Relaxed point defects in NiO (Fm-3m)

Each is one defect in a periodic cell, named by the atoms that it adds and removes. Nearby atoms may have rearranged, and its site needn't be the most stable one. Unless it was free, the lattice is the bulk crystal's, which may come from another functional.

One Ni vacancy (Ni47O48), relaxed in r2SCAN:
95
Lattice="-4.1683 -4.1683 -8.3365 8.3365 -4.1683 4.1683 8.3589 -10.3983 14.5665" pbc="T T T"
Ni -2.139 -4.167 -6.308
Ni 2.139 -6.307 -4.169
O 0.004 -6.248 -4.174
Ni 0 -4.168 -4.169
Ni -2.084 -2.083 -4.169
O 0.012 -8.325 -2.089
Ni 2.128 -8.331 -2.129
O 2.093 -6.255 -2.094
Ni 0.012 -6.249 -2.099
O 0.006 -4.165 -2.09
Ni 2.084 -4.168 -2.085
Ni 0 -2.029 -2.03
O 4.175 -8.33 -1.948
O 4.176 -10.411 -0.014
Ni 6.256 -10.405 -0.012
O 2.089 -8.328 -0.013
Ni 4.176 -8.328 0.012
O 6.258 -8.33 -0.005
Ni 2.098 -6.249 -0.013
O 4.173 -6.248 -0.005
O 2.089 -4.164 -0.006
Ni 4.168 -4.167 -0.001
Ni 2.029 -2.028 -0.001
O 2.089 -10.41 2.072
Ni 4.182 -10.412 2.073
O 6.263 -10.411 2.075
Ni 2.092 -8.322 2.072
O 4.179 -8.324 2.063
Ni 6.268 -8.324 2.08
O 2.093 -6.241 2.074
Ni 4.181 -6.236 2.08
O 6.262 -6.243 2.086
Ni 2.088 -4.155 2.069
O 4.173 -4.163 2.077
Ni 6.307 -4.168 2.138
O 2.081 -2.074 2.074
Ni 4.168 -2.083 2.084
Ni 4.185 -12.528 4.191
O 6.263 -12.493 4.158
Ni 8.344 -12.499 4.159
O 4.181 -10.411 4.151
Ni 6.258 -10.414 4.159
O 8.347 -10.402 4.154
Ni 4.181 -8.324 4.156
O 6.259 -8.324 4.159
Ni 8.344 -8.35 4.16
O 8.343 -6.388 4.162
O 4.182 -6.244 4.159
Ni 6.298 -6.207 4.162
Ni 4.155 -4.159 4.16
O 6.118 -4.161 4.161
O 6.41 -14.573 6.236
Ni 8.372 -14.574 6.237
Ni 6.229 -12.526 6.235
O 8.345 -12.49 6.238
O 4.184 -12.347 6.236
Ni 4.183 -10.384 6.237
O 6.269 -10.41 6.238
Ni 8.346 -10.409 6.241
O 4.18 -8.331 6.243
Ni 6.269 -8.32 6.238
O 8.346 -8.322 6.246
Ni 4.183 -6.235 6.238
O 6.264 -6.24 6.239
Ni 8.342 -6.206 6.206
O 10.446 -16.66 8.323
O 8.354 -14.571 8.32
Ni 10.439 -14.579 8.328
O 6.265 -12.491 8.311
Ni 8.346 -12.497 8.317
O 10.434 -12.493 8.323
Ni 6.26 -10.409 8.317
O 8.348 -10.41 8.332
Ni 10.435 -10.411 8.325
O 6.264 -8.323 8.323
Ni 8.345 -8.321 8.324
O 10.438 -8.324 8.326
Ni 6.266 -6.238 8.317
O 10.438 -14.569 10.403
O 8.354 -12.486 10.401
Ni 10.429 -12.485 10.41
O 6.269 -10.403 10.402
Ni 8.351 -10.406 10.384
O 10.438 -10.406 10.41
Ni 6.271 -8.328 10.409
O 8.351 -8.322 10.411
Ni 10.429 -8.328 10.416
O 8.353 -10.404 12.346
Ni 12.527 -16.705 12.426
O 12.521 -14.568 12.487
O 10.433 -12.479 12.492
Ni 12.515 -12.485 12.496
Ni 10.398 -10.403 12.526
O 12.515 -10.408 12.487
O 12.523 -12.486 14.571
